Relaxed crystal structures

WNi3 (Pmmn), relaxed in PBEsol:
{"group": "Pmmn", "origin": 2, "cell": {"a": 4.19, "b": 4.979, "c": 4.405}, "sites": [["W", "2a", 0.25, 0.25, 0.1551], ["Ni", "2b", 0.25, 0.75, 0.1645], ["Ni", "4e", 0.25, 0.502, 0.6596]]}

WIr4 (R-3m), relaxed in r2SCAN:
{"group": "R-3m", "cell": {"a": 2.734, "c": 33.651}, "sites": [["W", "3a", 0, 0, 0], ["Ir", "6c", 0, 0, 0.1992], ["Ir", "6c", 0, 0, 0.3996]]}
